Relaxed surfaces of TlLuF6 (R-3)

Miller indices refer to the conventional cell with roughly a = 5.5 Å, c = 14.9 Å. A slab's termination, or an adsorbate's site, needn't be the most stable one. Unless it was free, the lattice is the bulk crystal's, which may come from another functional.

A (01-12) slab (12 F, 2 Lu and 2 Tl atoms), relaxed in r2SCAN with the first 2 atoms held:
16
Lattice="5.5995 0 0 0 5.9853 0 0 0 23.3699" pbc="T T F"
F 4.953 0.194 11.701
F 3.446 3.172 11.669
F 2.173 2.854 7.738
F 4.826 1.753 9.129
F 4.372 4.716 9.081
Lu 3.101 3.007 9.461
Tl 0.283 0.048 9.811
F 2.029 1.22 10.115
F 1.514 4.347 10.11
F 0.771 2.146 13.254
F 1.286 5.005 13.26
Tl 2.517 3.318 13.559
Lu 5.298 0.359 13.909
F 3.574 1.613 14.241
F 4.027 4.636 14.289
F 0.627 0.512 15.632

A (01-12) slab with CO added as an adsorbate (1 C, 12 F, 2 Lu, 1 O and 2 Tl atoms), relaxed in r2SCAN with the first 9 atoms held:
18
Lattice="5.5995 0 0 0 5.9853 0 0 0 23.3699" pbc="T T F"
F 2.173 2.854 6.488
F 4.372 4.716 7.831
F 4.826 1.753 7.879
Lu 3.101 3.007 8.211
Tl 0.283 0.048 8.561
F 2.029 1.22 8.865
F 1.514 4.347 8.86
F 3.446 3.172 10.419
F 4.953 0.194 10.451
F 0.858 2.166 11.809
F 1.451 5.116 12.058
Tl 2.598 3.34 12.348
Lu 5.42 0.428 12.585
F 3.675 1.591 12.975
F 4.23 4.646 13.025
F 0.717 0.877 14.337
C 1.759 3.201 14.716
O 1.499 3.278 15.802
